Relaxed structures from a DFT study of the coincidence interface of Cu(111) with two sheets of 2H-MoS2

They can include metastable forms and reference structures, such as a clean host or a free molecule. Learned potentials proposed many of the starting structures, and made any amorphous part.

A slab (Cu69Mo24S48), relaxed in r2SCAN+rVV10 with the first 12 atoms held:
141
Lattice="-10.0695 4.3602 0 1.2587 -10.9005 0 0 0 29.9667" pbc="T T F"
S 1.049 -9.084 23.99
S -3.986 -6.904 23.99
S -0.839 -6.54 23.99
S -5.874 -4.36 23.99
S -2.727 -3.997 23.99
S 0.42 -3.634 23.99
S -7.762 -1.817 23.99
S -4.615 -1.453 23.99
S -1.468 -1.09 23.99
S -6.503 1.09 23.99
S -3.356 1.453 23.99
S -8.391 3.634 23.99
Cu -2.82 -9.026 6.418
Cu -0.3 -9.017 6.416
Cu -6.595 -6.821 6.402
Cu -4.072 -6.832 6.39
Cu -1.552 -6.841 6.409
Cu -2.803 -4.65 6.396
Cu -0.288 -4.653 6.421
Cu -7.854 -4.645 6.426
Cu -5.33 -4.643 6.416
Cu -9.107 -2.475 6.447
Cu -4.071 -2.472 6.423
Cu -1.548 -2.47 6.397
Cu -5.337 -0.298 6.444
Cu -2.814 -0.298 6.408
Cu -0.301 -0.289 6.4
Cu -9.102 1.891 6.414
Cu -6.593 1.883 6.423
Cu -6.591 -2.468 6.455
Cu -7.851 -0.293 6.461
Cu 0.957 -9.748 8.448
Cu -2.825 -7.574 8.425
Cu -5.337 -7.543 8.414
Cu -6.59 -5.354 8.448
Cu -4.054 -5.375 8.416
Cu -1.545 -5.397 8.433
Cu -2.793 -3.199 8.433
Cu -0.292 -3.19 8.439
Cu -2.822 1.145 8.449
Cu -9.113 3.362 8.435
Cu -0.314 -7.577 8.466
Cu -7.84 -3.198 8.485
Cu -5.313 -3.2 8.473
Cu -9.118 -1.032 8.487
Cu -6.594 -1.011 8.5
Cu -4.059 -1.02 8.458
Cu -1.552 -1.021 8.456
Cu -7.853 1.179 8.479
Cu -5.348 1.154 8.473
Cu -5.292 -6.065 10.436
Cu -4.13 -8.26 10.474
Cu -1.636 -8.299 10.505
Cu 0.943 -8.298 10.476
Cu -2.832 -6.151 10.466
Cu -7.809 -6.034 10.511
Cu -4.017 -3.976 10.497
Cu -1.528 -3.976 10.461
Cu -7.857 -1.751 10.548
Cu -5.3 -1.754 10.497
Cu -2.795 -1.785 10.513
Cu -0.26 -1.733 10.504
Cu -9.107 0.45 10.494
Cu -4.128 0.422 10.516
Cu -1.563 0.444 10.509
Cu -7.823 2.688 10.484
Cu -0.339 -6.164 10.572
Cu -6.527 -3.909 10.587
Cu -6.622 0.472 10.603
Cu -6.439 -6.662 12.446
Cu -3.007 -9.037 12.454
Cu -0.364 -8.895 12.465
Cu -1.799 -5.269 12.46
Cu -8.007 -3.295 12.476
Cu -4.11 -2.59 12.464
Cu -1.446 -2.616 12.468
Cu -6.499 -1.164 12.475
Cu -9.175 -0.903 12.475
Cu -2.834 -0.329 12.478
Cu -0.224 -0.246 12.479
Cu -8.887 1.877 12.466
S -5.712 -6.2 14.549
S -0.608 -8.38 14.63
S -2.471 -5.774 14.562
S -7.59 -3.622 14.623
S -4.389 -3.237 14.595
S -9.425 -1.07 14.649
S -6.297 -0.748 14.625
S -8.226 1.815 14.61
S -4.991 2.156 14.563
S -1.265 -2.879 14.663
S -3.128 -0.362 14.672
S -0.025 -0.006 14.672
Mo -3.981 -6.899 16.111
Mo -5.875 -4.362 16.145
Mo -2.095 -9.44 16.208
Mo 1.05 -9.081 16.226
Mo -0.838 -6.539 16.182
Mo -2.732 -3.994 16.188
Mo 0.413 -3.628 16.223
Mo -7.76 -1.815 16.215
Mo -4.618 -1.452 16.208
Mo -6.504 1.096 16.157
Mo -8.394 3.629 16.195
Mo -1.473 -1.087 16.255
S -3.795 -8.687 17.709
S -5.636 -6.173 17.7
S -2.538 -5.83 17.713
S -4.422 -3.286 17.736
S -8.161 1.818 17.75
S -0.635 -8.342 17.766
S -8.79 -6.538 17.788
S 0.619 -5.458 17.766
S -7.52 -3.641 17.753
S -1.275 -2.926 17.785
S -6.295 -0.699 17.751
S -3.167 -0.351 17.787
S 1.049 -9.083 20.874
S -3.986 -6.904 20.873
S -0.84 -6.54 20.874
S -5.874 -4.361 20.874
S -2.728 -3.998 20.874
S 0.42 -3.633 20.874
S -7.762 -1.817 20.874
S -4.616 -1.454 20.874
S -1.469 -1.09 20.875
S -6.503 1.091 20.874
S -3.357 1.454 20.874
S -8.39 3.634 20.874
Mo -0.63 -8.357 22.433
Mo -5.664 -6.177 22.433
Mo -2.518 -5.814 22.433
Mo 0.629 -5.45 22.432
Mo -7.552 -3.633 22.433
Mo -4.406 -3.271 22.433
Mo -1.259 -2.907 22.432
Mo -6.294 -0.727 22.432
Mo -3.147 -0.363 22.432
Mo 0 0 22.432
Mo -8.181 1.817 22.433
Mo -5.035 2.181 22.433

A slab (Cu71Mo24S48), relaxed in r2SCAN+rVV10 with the first 12 atoms held:
143
Lattice="-10.0695 4.3602 0 1.2587 -10.9005 0 0 0 29.9667" pbc="T T F"
S -3.981 -6.912 23.99
S -0.834 -6.549 23.99
S -9.016 -4.732 23.99
S -5.869 -4.368 23.99
S -2.722 -4.005 23.99
S -7.757 -1.825 23.99
S -4.61 -1.462 23.99
S -1.463 -1.098 23.99
S -9.645 0.718 23.99
S -6.498 1.082 23.99
S -3.352 1.445 23.99
S -8.386 3.625 23.99
Cu -9.248 1.281 6.348
Cu -6.716 1.273 6.33
Cu -0.42 -9.624 6.419
Cu 0.845 -7.453 6.423
Cu -6.719 -7.442 6.364
Cu -4.181 -7.443 6.373
Cu -1.661 -7.442 6.409
Cu -7.975 -5.27 6.43
Cu -5.445 -5.274 6.409
Cu -2.932 -5.263 6.401
Cu -0.423 -5.263 6.388
Cu -6.715 -3.104 6.409
Cu -4.2 -3.091 6.388
Cu -1.698 -3.082 6.373
Cu -7.977 -0.915 6.359
Cu -5.463 -0.918 6.355
Cu -2.954 -0.908 6.379
Cu -0.441 -0.895 6.387
Cu -4.194 1.274 6.366
Cu -2.917 -8.181 8.413
Cu -6.694 -6.007 8.432
Cu -4.164 -6.011 8.449
Cu -1.676 -5.986 8.443
Cu -5.443 -3.825 8.443
Cu -2.951 -3.809 8.443
Cu -0.443 -3.787 8.406
Cu -9.234 -1.617 8.417
Cu -6.721 -1.637 8.408
Cu -4.22 -1.638 8.429
Cu -1.707 -1.63 8.417
Cu -5.463 0.537 8.367
Cu -2.95 0.535 8.421
Cu -7.986 0.557 8.352
Cu -9.251 2.742 8.383
Cu -6.705 2.725 8.359
Cu 0.838 -10.351 8.47
Cu -0.404 -8.182 8.467
Cu -7.964 -3.823 8.476
Cu -6.748 -0.153 10.403
Cu -9.244 -0.121 10.417
Cu -5.469 2.006 10.386
Cu -7.977 2.051 10.367
Cu -1.651 -8.942 10.481
Cu -5.421 -6.776 10.464
Cu -7.925 -6.699 10.495
Cu -0.387 -6.718 10.467
Cu -6.701 -4.59 10.494
Cu -4.179 -4.605 10.51
Cu -1.678 -4.521 10.478
Cu -8.001 -2.367 10.472
Cu -5.5 -2.381 10.489
Cu -2.975 -2.343 10.49
Cu -0.426 -2.283 10.459
Cu -4.235 -0.16 10.463
Cu -1.683 -0.153 10.479
Cu 0.856 -8.909 10.606
Cu -2.894 -6.808 10.557
Cu -0.341 -5.233 12.443
Cu -8.003 -0.869 12.41
Cu -6.771 1.389 12.371
Cu -4.325 1.447 12.439
Cu -9.18 1.453 12.419
Cu -1.32 -7.625 12.479
Cu -5.429 -5.433 12.461
Cu -2.825 -5.356 12.491
Cu -6.84 -3.194 12.459
Cu -4.235 -3.143 12.493
Cu -1.638 -2.995 12.482
Cu -5.558 -0.882 12.457
Cu -3.018 -0.803 12.47
Cu -0.413 -0.704 12.457
S -0.667 -8.322 14.577
S -5.651 -6.142 14.59
S 0.606 -5.442 14.59
S -7.505 -3.61 14.59
S -6.241 -0.747 14.646
S -0.032 -0.044 14.581
S -8.199 1.798 14.556
S -5.016 2.149 14.578
S -2.548 -5.779 14.668
S -4.374 -3.255 14.716
S -1.3 -2.927 14.7
S -3.126 -0.403 14.674
Mo 1.048 -9.079 16.135
Mo -8.39 3.632 16.145
Mo -2.087 -9.448 16.191
Mo -3.997 -6.922 16.185
Mo -0.847 -6.543 16.201
Mo -5.873 -4.359 16.214
Mo 0.421 -3.645 16.203
Mo -7.759 -1.82 16.19
Mo -1.456 -1.097 16.241
Mo -6.498 1.082 16.179
Mo -2.733 -4.004 16.289
Mo -4.601 -1.454 16.27
S -0.605 -8.368 17.73
S -8.775 -6.512 17.724
S -5.676 -6.201 17.735
S -7.579 -3.641 17.732
S -8.174 1.83 17.723
S -5.035 2.165 17.739
S -2.529 -5.864 17.783
S -4.43 -3.281 17.825
S -1.226 -2.911 17.808
S -9.437 -1.102 17.752
S -6.317 -0.715 17.77
S -3.126 -0.339 17.796
S -3.982 -6.912 20.875
S -0.834 -6.549 20.874
S -9.016 -4.732 20.875
S -5.87 -4.369 20.875
S -2.722 -4.005 20.875
S -7.757 -1.825 20.874
S -4.61 -1.461 20.875
S -1.463 -1.098 20.875
S -9.644 0.718 20.875
S -6.499 1.082 20.874
S -3.352 1.446 20.875
S -8.387 3.625 20.874
Mo -0.624 -8.365 22.433
Mo -5.659 -6.185 22.433
Mo -2.512 -5.822 22.432
Mo -7.547 -3.642 22.433
Mo -4.401 -3.278 22.432
Mo -1.253 -2.915 22.432
Mo -9.435 -1.098 22.433
Mo -6.289 -0.735 22.432
Mo -3.142 -0.371 22.432
Mo -8.176 1.809 22.433
Mo -5.03 2.172 22.433
Mo -10.064 4.352 22.433

A slab (Cu72Mo24S48), relaxed in r2SCAN+rVV10 with the first 12 atoms held:
144
Lattice="-10.0695 4.3602 0 1.2587 -10.9005 0 0 0 29.9667" pbc="T T F"
S -3.981 -6.912 23.99
S -0.834 -6.549 23.99
S -9.016 -4.732 23.99
S -5.869 -4.368 23.99
S -2.722 -4.005 23.99
S -7.757 -1.825 23.99
S -4.61 -1.462 23.99
S -1.463 -1.098 23.99
S -9.645 0.718 23.99
S -6.498 1.082 23.99
S -3.352 1.445 23.99
S -8.386 3.625 23.99
Cu -3.751 -7.616 6.343
Cu -3.769 -3.269 6.347
Cu -7.55 -1.078 6.322
Cu -5.026 -1.086 6.314
Cu -8.817 1.11 6.334
Cu -6.285 1.103 6.306
Cu -3.752 1.106 6.333
Cu 0.021 -9.792 6.393
Cu -6.288 -7.619 6.358
Cu -1.229 -7.608 6.37
Cu -5.02 -5.45 6.37
Cu -7.539 -5.445 6.396
Cu -2.501 -5.436 6.365
Cu 0.007 -5.427 6.356
Cu -8.795 -3.258 6.381
Cu -6.284 -3.275 6.352
Cu -1.261 -3.256 6.356
Cu -2.512 -1.078 6.352
Cu 0 -1.073 6.378
Cu -6.294 -1.809 8.348
Cu -7.554 0.386 8.333
Cu -5.022 0.371 8.322
Cu -2.48 -8.344 8.376
Cu 0.024 -8.342 8.435
Cu -8.793 -6.172 8.442
Cu -6.264 -6.185 8.42
Cu -3.743 -6.173 8.404
Cu -1.24 -6.148 8.414
Cu -7.542 -3.993 8.419
Cu -5.024 -3.999 8.393
Cu -2.521 -3.983 8.42
Cu -0.01 -3.959 8.399
Cu -8.809 -1.781 8.387
Cu -3.781 -1.816 8.371
Cu -1.267 -1.811 8.401
Cu -2.508 0.371 8.392
Cu -6.265 2.55 8.351
Cu -8.807 2.556 8.395
Cu -6.287 -0.327 10.337
Cu -7.553 -2.524 10.404
Cu -5.058 -2.548 10.408
Cu -8.808 -0.278 10.415
Cu -3.795 -0.341 10.399
Cu -1.275 -0.336 10.444
Cu -4.976 1.805 10.371
Cu -7.512 1.862 10.389
Cu -1.235 -9.116 10.477
Cu -4.988 -6.953 10.452
Cu -7.497 -6.893 10.501
Cu -2.458 -6.927 10.455
Cu 0.034 -6.888 10.457
Cu -8.799 -4.758 10.536
Cu -6.296 -4.757 10.452
Cu -3.786 -4.752 10.473
Cu -1.256 -4.677 10.473
Cu -2.549 -2.515 10.466
Cu 0.007 -2.461 10.472
Cu -6.231 1.144 12.341
Cu -3.623 -7.762 12.426
Cu -5.094 -5.607 12.449
Cu -6.334 -3.328 12.412
Cu -8.731 -3.216 12.442
Cu -5.099 -1.082 12.379
Cu -7.516 -0.979 12.379
Cu -2.634 -0.969 12.436
Cu -8.732 1.329 12.44
Cu -1.112 -7.696 12.453
Cu -2.483 -5.495 12.48
Cu 0.078 -5.355 12.462
Cu -3.846 -3.3 12.466
Cu -1.263 -3.158 12.483
Cu -0.072 -0.846 12.451
S -7.542 -3.614 14.547
S -3.78 -8.689 14.563
S -0.658 -8.32 14.59
S -5.627 -6.144 14.6
S -6.279 -0.743 14.579
S -3.11 -0.403 14.603
S 0.002 -0.057 14.579
S -8.214 1.779 14.615
S -2.505 -5.775 14.708
S 0.588 -5.443 14.675
S -4.34 -3.282 14.681
S -1.257 -2.95 14.716
Mo 1.051 -9.098 16.142
Mo -7.118 -7.269 16.164
Mo -3.985 -6.901 16.209
Mo -0.841 -6.554 16.244
Mo -5.867 -4.356 16.199
Mo -7.759 -1.829 16.187
Mo -4.6 -1.459 16.206
Mo -1.451 -1.099 16.218
Mo -6.499 1.084 16.169
Mo -3.358 1.445 16.157
Mo -2.714 -4.001 16.301
Mo -9.643 0.718 16.259
S -0.617 -8.409 17.732
S -8.78 -6.527 17.727
S -5.672 -6.177 17.746
S -7.571 -3.652 17.723
S -6.294 -0.725 17.736
S -3.142 -0.35 17.748
S -5.028 2.158 17.727
S -2.523 -5.851 17.818
S -4.434 -3.259 17.797
S -1.234 -2.886 17.828
S -9.414 -1.119 17.791
S -8.144 1.834 17.751
S -3.982 -6.913 20.875
S -0.834 -6.55 20.875
S -9.015 -4.732 20.875
S -5.87 -4.369 20.875
S -2.722 -4.005 20.875
S -7.756 -1.826 20.875
S -4.61 -1.461 20.875
S -1.463 -1.097 20.875
S -9.644 0.718 20.875
S -6.498 1.082 20.874
S -3.352 1.446 20.874
S -8.387 3.625 20.875
Mo -0.624 -8.366 22.433
Mo -5.659 -6.185 22.433
Mo -2.512 -5.822 22.432
Mo -7.547 -3.642 22.433
Mo -4.401 -3.278 22.432
Mo -1.253 -2.915 22.432
Mo -9.435 -1.099 22.432
Mo -6.288 -0.735 22.433
Mo -3.142 -0.371 22.433
Mo -8.176 1.809 22.433
Mo -5.03 2.172 22.433
Mo -10.064 4.352 22.433

A slab (Cu73Mo24S48), relaxed in r2SCAN+rVV10 with the first 12 atoms held:
145
Lattice="-10.0695 4.3602 0 1.2587 -10.9005 0 0 0 29.9667" pbc="T T F"
S -2.095 -9.435 23.99
S -7.13 -7.255 23.99
S -3.983 -6.892 23.99
S -0.836 -6.529 23.99
S -9.018 -4.712 23.99
S -5.871 -4.349 23.99
S -2.724 -3.985 23.99
S -7.759 -1.805 23.99
S -4.612 -1.442 23.99
S -1.466 -1.078 23.99
S -9.647 0.738 23.99
S -6.5 1.102 23.99
Cu -7.759 -1.805 6.237
Cu -3.972 -8.339 6.302
Cu -1.461 -8.334 6.302
Cu -7.757 -6.19 6.306
Cu -5.241 -6.178 6.302
Cu -2.735 -6.159 6.302
Cu -0.219 -6.156 6.263
Cu -9.017 -3.992 6.268
Cu -6.502 -4.001 6.263
Cu -3.995 -3.987 6.302
Cu -1.488 -3.975 6.306
Cu -5.237 -1.801 6.268
Cu -2.726 -1.797 6.33
Cu -0.213 -1.811 6.33
Cu -9.024 0.377 6.268
Cu -6.486 0.381 6.263
Cu -3.963 0.389 6.306
Cu -1.457 0.373 6.33
Cu -7.751 2.545 6.302
Cu -0.203 -9.052 8.333
Cu -1.476 -6.861 8.337
Cu -7.763 -4.734 8.302
Cu -5.263 -4.736 8.337
Cu -0.224 -4.697 8.302
Cu -9.026 -2.522 8.266
Cu -6.505 -2.544 8.266
Cu -4.002 -2.539 8.333
Cu -7.746 -0.349 8.266
Cu -5.221 -0.344 8.302
Cu -9.002 1.816 8.333
Cu -6.468 1.822 8.337
Cu -2.708 -9.053 8.352
Cu -6.491 -6.916 8.352
Cu -3.983 -6.892 8.364
Cu -2.749 -4.708 8.352
Cu -1.481 -2.527 8.377
Cu -0.204 -0.368 8.377
Cu -2.712 -0.341 8.377
Cu -0.215 -7.572 10.346
Cu -7.783 -3.271 10.278
Cu -5.278 -3.289 10.346
Cu -9.016 -1.051 10.278
Cu -6.477 -1.093 10.278
Cu -7.714 1.085 10.346
Cu 1.019 -9.815 10.377
Cu -5.224 -7.647 10.42
Cu -2.708 -7.59 10.42
Cu -6.557 -5.486 10.403
Cu -4.016 -5.439 10.42
Cu -1.478 -5.366 10.403
Cu -2.752 -3.227 10.414
Cu -0.204 -3.221 10.377
Cu -3.952 -1.099 10.377
Cu -5.173 1.076 10.403
Cu -2.683 1.11 10.414
Cu -9.031 3.242 10.414
Cu -1.466 -1.078 10.504
Cu -7.759 -1.805 12.248
Cu -9.043 -3.96 12.315
Cu -5.25 -1.84 12.315
Cu -8.983 0.385 12.315
Cu -3.913 -8.4 12.444
Cu -1.403 -8.298 12.406
Cu -7.944 -6.26 12.404
Cu -5.323 -6.199 12.444
Cu -2.712 -6.078 12.444
Cu -0.17 -6.059 12.371
Cu -6.611 -4.007 12.371
Cu -4.055 -3.955 12.406
Cu -1.455 -3.777 12.404
Cu -6.426 0.29 12.371
Cu -3.808 0.262 12.404
Cu -7.749 2.478 12.406
S -0.669 -8.35 14.605
S -8.751 -6.515 14.554
S 0.605 -5.464 14.583
S -7.513 -3.633 14.583
S -4.378 -3.293 14.605
S -1.272 -2.951 14.554
S -6.299 -0.678 14.583
S -3.184 -0.309 14.554
S -8.161 1.867 14.605
S -3.793 -8.669 14.682
S -5.616 -6.168 14.682
S -2.539 -5.84 14.682
Mo -1.466 -1.078 16.106
Mo -2.105 -9.442 16.204
Mo -7.13 -7.243 16.204
Mo -0.838 -6.544 16.211
Mo -9.015 -4.717 16.155
Mo -5.857 -4.343 16.211
Mo -2.714 -3.991 16.204
Mo 0.417 -3.621 16.155
Mo -7.759 -1.805 16.161
Mo -4.609 -1.437 16.155
Mo -6.512 1.111 16.211
Mo -3.983 -6.892 16.28
S -0.611 -8.368 17.747
S -7.565 -3.616 17.727
S -4.391 -3.234 17.747
S -1.24 -2.863 17.706
S -9.424 -1.068 17.727
S -6.288 -0.732 17.727
S -3.124 -0.381 17.706
S -0.032 0.009 17.706
S -8.205 1.826 17.747
S -5.687 -6.149 17.797
S -2.487 -5.788 17.797
S -5.033 2.161 17.797
S -2.094 -9.436 20.875
S -7.131 -7.256 20.875
S -3.983 -6.892 20.875
S -0.835 -6.529 20.875
S -9.017 -4.712 20.874
S -5.871 -4.347 20.875
S -2.724 -3.984 20.875
S -7.759 -1.805 20.874
S -4.612 -1.441 20.874
S -1.466 -1.078 20.875
S -9.648 0.738 20.874
S -6.501 1.101 20.875
Mo -3.773 -8.709 22.432
Mo -0.626 -8.346 22.433
Mo -8.808 -6.529 22.433
Mo -5.661 -6.165 22.432
Mo -2.514 -5.802 22.432
Mo -7.549 -3.622 22.433
Mo -4.402 -3.258 22.433
Mo -1.256 -2.895 22.433
Mo -9.437 -1.078 22.433
Mo -6.291 -0.715 22.433
Mo -3.144 -0.352 22.433
Mo -8.179 1.828 22.433

A slab (Cu74Mo24S48), relaxed in r2SCAN+rVV10 with the first 12 atoms held:
146
Lattice="-10.0695 4.3602 0 1.2587 -10.9005 0 0 0 29.9667" pbc="T T F"
S -2.09 -9.445 23.99
S -7.125 -7.265 23.99
S -3.978 -6.901 23.99
S -0.831 -6.538 23.99
S -9.013 -4.721 23.99
S -5.866 -4.358 23.99
S -2.719 -3.995 23.99
S -7.754 -1.814 23.99
S -4.607 -1.451 23.99
S -1.461 -1.088 23.99
S -9.642 0.729 23.99
S -6.495 1.092 23.99
Cu -4.058 -8.465 6.296
Cu -1.543 -8.474 6.289
Cu 0.979 -8.478 6.289
Cu -7.827 -6.292 6.297
Cu -5.311 -6.293 6.303
Cu -2.803 -6.295 6.289
Cu -0.288 -6.295 6.273
Cu -6.569 -4.114 6.295
Cu -4.06 -4.114 6.291
Cu -1.552 -4.111 6.273
Cu -7.835 -1.928 6.277
Cu -5.318 -1.926 6.283
Cu -2.806 -1.929 6.28
Cu -0.286 -1.927 6.28
Cu -1.541 0.246 6.287
Cu -9.098 0.258 6.269
Cu -6.578 0.263 6.275
Cu -4.062 0.256 6.283
Cu -7.83 2.438 6.289
Cu -0.284 -9.198 8.323
Cu -1.546 -7.024 8.325
Cu -2.8 -4.854 8.329
Cu -7.825 -4.837 8.335
Cu -5.311 -4.849 8.347
Cu -0.288 -4.838 8.293
Cu -9.097 -2.659 8.302
Cu -6.58 -2.656 8.314
Cu -4.071 -2.668 8.318
Cu -1.546 -2.66 8.306
Cu -7.838 -0.463 8.296
Cu -5.332 -0.467 8.314
Cu -2.812 -0.474 8.314
Cu -0.274 -0.469 8.322
Cu -9.085 1.715 8.313
Cu -6.573 1.718 8.337
Cu -4.066 1.708 8.338
Cu -6.56 -7.008 8.351
Cu -4.052 -7.022 8.361
Cu -2.816 -3.402 10.343
Cu -0.264 -3.396 10.325
Cu -9.074 -1.214 10.321
Cu -4.091 -1.212 10.335
Cu -1.538 -1.199 10.325
Cu 0.98 -9.878 10.386
Cu -5.305 -7.743 10.427
Cu -2.777 -7.74 10.42
Cu -0.256 -7.732 10.368
Cu -4.063 -5.568 10.415
Cu -1.519 -5.571 10.371
Cu -6.602 -5.547 10.421
Cu -7.875 -3.357 10.376
Cu -5.374 -3.397 10.375
Cu -6.617 -1.223 10.358
Cu -7.816 0.962 10.364
Cu -5.314 0.971 10.389
Cu -2.79 0.995 10.363
Cu -9.08 3.162 10.37
Cu -0.295 -1.978 12.339
Cu -5.368 -1.939 12.347
Cu -2.812 -1.931 12.313
Cu -9.048 0.173 12.34
Cu -1.521 0.232 12.338
Cu -1.396 -8.44 12.41
Cu -7.893 -6.335 12.406
Cu -0.202 -6.256 12.363
Cu -2.774 -6.234 12.44
Cu -6.776 -4.055 12.413
Cu -4.134 -4.062 12.409
Cu -1.539 -4.075 12.36
Cu -6.536 0.176 12.394
Cu -3.992 0.232 12.383
Cu -7.836 2.346 12.424
Cu -3.996 -8.483 12.451
Cu -5.373 -6.281 12.455
S -9.435 -1.091 14.545
S -0.661 -8.358 14.604
S -8.77 -6.517 14.591
S -7.494 -3.655 14.575
S -4.375 -3.309 14.63
S -1.241 -2.915 14.581
S -6.286 -0.698 14.579
S -3.162 -0.345 14.596
S -3.785 -8.689 14.696
S -5.62 -6.189 14.701
S -2.534 -5.841 14.679
S -8.141 1.865 14.657
Mo -7.747 -1.818 16.146
Mo -2.091 -9.447 16.222
Mo -7.12 -7.252 16.242
Mo -0.826 -6.539 16.198
Mo -9.01 -4.709 16.166
Mo -5.855 -4.359 16.221
Mo -2.702 -3.998 16.224
Mo -4.604 -1.455 16.188
Mo -1.458 -1.082 16.178
Mo -9.632 0.734 16.179
Mo -6.494 1.094 16.233
Mo -3.973 -6.901 16.287
S 1.242 -10.874 17.744
S -0.604 -8.353 17.75
S -7.557 -3.614 17.73
S -1.227 -2.887 17.743
S -9.408 -1.086 17.72
S -6.292 -0.753 17.738
S -3.132 -0.379 17.747
S -5.669 -6.157 17.817
S -2.469 -5.8 17.798
S -4.384 -3.255 17.766
S -8.187 1.812 17.778
S -5.018 2.157 17.812
S -2.089 -9.445 20.875
S -7.125 -7.265 20.875
S -3.978 -6.901 20.875
S -0.83 -6.538 20.875
S -9.012 -4.721 20.875
S -5.866 -4.357 20.875
S -2.719 -3.994 20.875
S -7.754 -1.814 20.874
S -4.607 -1.451 20.875
S -1.46 -1.088 20.875
S -9.642 0.728 20.875
S -6.496 1.092 20.875
Mo -3.768 -8.718 22.432
Mo -0.621 -8.355 22.433
Mo -8.803 -6.538 22.433
Mo -5.656 -6.174 22.432
Mo -2.509 -5.811 22.432
Mo -7.544 -3.631 22.433
Mo -4.397 -3.268 22.433
Mo -1.251 -2.904 22.433
Mo -9.432 -1.088 22.433
Mo -6.286 -0.725 22.433
Mo -3.139 -0.361 22.433
Mo -8.174 1.819 22.433

A slab (Cu75Mo24S48), relaxed in r2SCAN+rVV10 with the first 12 atoms held:
147
Lattice="-10.0695 4.3602 0 1.2587 -10.9005 0 0 0 29.9667" pbc="T T F"
S -2.095 -9.439 23.99
S -7.13 -7.259 23.99
S -3.983 -6.896 23.99
S -0.836 -6.533 23.99
S -9.018 -4.716 23.99
S -5.871 -4.352 23.99
S -2.724 -3.989 23.99
S -7.759 -1.809 23.99
S -4.612 -1.446 23.99
S -1.466 -1.082 23.99
S -9.647 0.734 23.99
S -6.5 1.098 23.99
Cu -0.207 -9.801 6.212
Cu -3.985 -7.612 6.216
Cu -1.466 -7.614 6.218
Cu -7.761 -5.444 6.212
Cu -5.24 -5.438 6.224
Cu -2.726 -5.437 6.233
Cu -0.211 -5.443 6.224
Cu -9.016 -3.263 6.212
Cu -6.492 -3.267 6.218
Cu -3.977 -3.264 6.233
Cu -1.47 -3.267 6.233
Cu -7.756 -1.089 6.213
Cu -5.232 -1.086 6.216
Cu -2.722 -1.086 6.224
Cu -0.215 -1.087 6.218
Cu -9.026 1.091 6.216
Cu -6.5 1.098 6.211
Cu -3.979 1.103 6.213
Cu -7.766 3.279 6.213
Cu 1.051 -10.538 8.244
Cu -2.731 -8.338 8.248
Cu -0.214 -8.344 8.244
Cu -7.751 -3.986 8.244
Cu -6.487 -1.809 8.248
Cu -7.761 0.365 8.239
Cu -5.236 0.372 8.239
Cu -9.024 2.539 8.248
Cu -6.504 2.556 8.239
Cu -6.494 -6.167 8.25
Cu -3.982 -6.157 8.275
Cu -1.478 -6.16 8.276
Cu -5.227 -3.983 8.276
Cu -2.724 -3.989 8.3
Cu -0.218 -3.994 8.275
Cu -9.023 -1.805 8.25
Cu -3.973 -1.816 8.275
Cu -1.468 -1.824 8.276
Cu -2.725 0.365 8.25
Cu -1.489 -9.079 10.272
Cu -7.745 -6.914 10.272
Cu -5.223 -6.915 10.299
Cu -2.726 -6.904 10.334
Cu -0.212 -6.88 10.293
Cu -9.018 -4.716 10.257
Cu -6.484 -4.719 10.293
Cu -7.75 -2.514 10.272
Cu -5.248 -2.53 10.334
Cu -0.199 -2.533 10.334
Cu -4.009 -0.362 10.299
Cu -1.477 -0.368 10.293
Cu -9.01 -0.33 10.299
Cu -6.501 -0.326 10.283
Cu -7.733 1.81 10.283
Cu -5.267 1.809 10.283
Cu -3.978 -4.72 10.364
Cu -1.464 -4.709 10.364
Cu -2.731 -2.538 10.364
Cu -0.217 -9.784 12.265
Cu -3.969 -7.714 12.337
Cu -1.414 -7.648 12.331
Cu -7.77 -5.46 12.265
Cu -8.997 -3.263 12.265
Cu -6.548 -3.294 12.331
Cu -7.739 -1.04 12.28
Cu -5.328 -1.048 12.337
Cu -0.211 -1.025 12.331
Cu -4.03 1.094 12.28
Cu -8.945 1.155 12.337
Cu -7.732 3.239 12.28
Cu -5.251 -5.523 12.365
Cu -2.684 -5.478 12.404
Cu -0.132 -5.41 12.365
Cu -4.034 -3.28 12.404
Cu -1.455 -3.209 12.404
Cu -2.789 -1.034 12.365
S -3.774 -8.688 14.532
S -6.269 -0.731 14.532
S -8.2 1.812 14.532
S -0.647 -8.335 14.567
S -5.637 -6.126 14.606
S 0.582 -5.443 14.606
S -7.526 -3.615 14.567
S -3.118 -0.398 14.606
S 0 -0.018 14.567
S -2.527 -5.772 14.66
S -4.367 -3.269 14.66
S -1.279 -2.927 14.66
Mo -6.5 1.098 16.113
Mo -2.096 -9.445 16.151
Mo -7.124 -7.257 16.151
Mo -3.986 -6.894 16.188
Mo -0.847 -6.538 16.204
Mo -9.018 -4.716 16.153
Mo -5.871 -4.341 16.204
Mo -7.764 -1.805 16.151
Mo -4.609 -1.444 16.188
Mo -1.456 -1.089 16.204
Mo -9.648 0.73 16.188
Mo -2.724 -3.989 16.255
S -0.626 -8.376 17.72
S -8.785 -6.519 17.72
S -5.673 -6.176 17.737
S -7.572 -3.613 17.72
S -9.426 -1.089 17.737
S -6.307 -0.699 17.699
S -3.144 -0.342 17.737
S -8.153 1.828 17.699
S -5.041 2.164 17.699
S -2.521 -5.833 17.78
S -4.423 -3.243 17.78
S -1.229 -2.891 17.78
S -2.095 -9.439 20.874
S -7.13 -7.26 20.874
S -3.984 -6.897 20.875
S -0.836 -6.533 20.875
S -9.018 -4.716 20.875
S -5.872 -4.353 20.875
S -2.724 -3.989 20.875
S -7.758 -1.809 20.874
S -4.613 -1.445 20.875
S -1.466 -1.082 20.875
S -9.646 0.734 20.875
S -6.5 1.098 20.874
Mo -3.773 -8.713 22.433
Mo -0.627 -8.349 22.433
Mo -8.808 -6.532 22.433
Mo -5.662 -6.17 22.432
Mo -2.515 -5.806 22.432
Mo -7.549 -3.626 22.433
Mo -4.403 -3.262 22.432
Mo -1.256 -2.899 22.432
Mo -9.437 -1.082 22.432
Mo -6.291 -0.719 22.433
Mo -3.144 -0.355 22.432
Mo -8.178 1.824 22.433
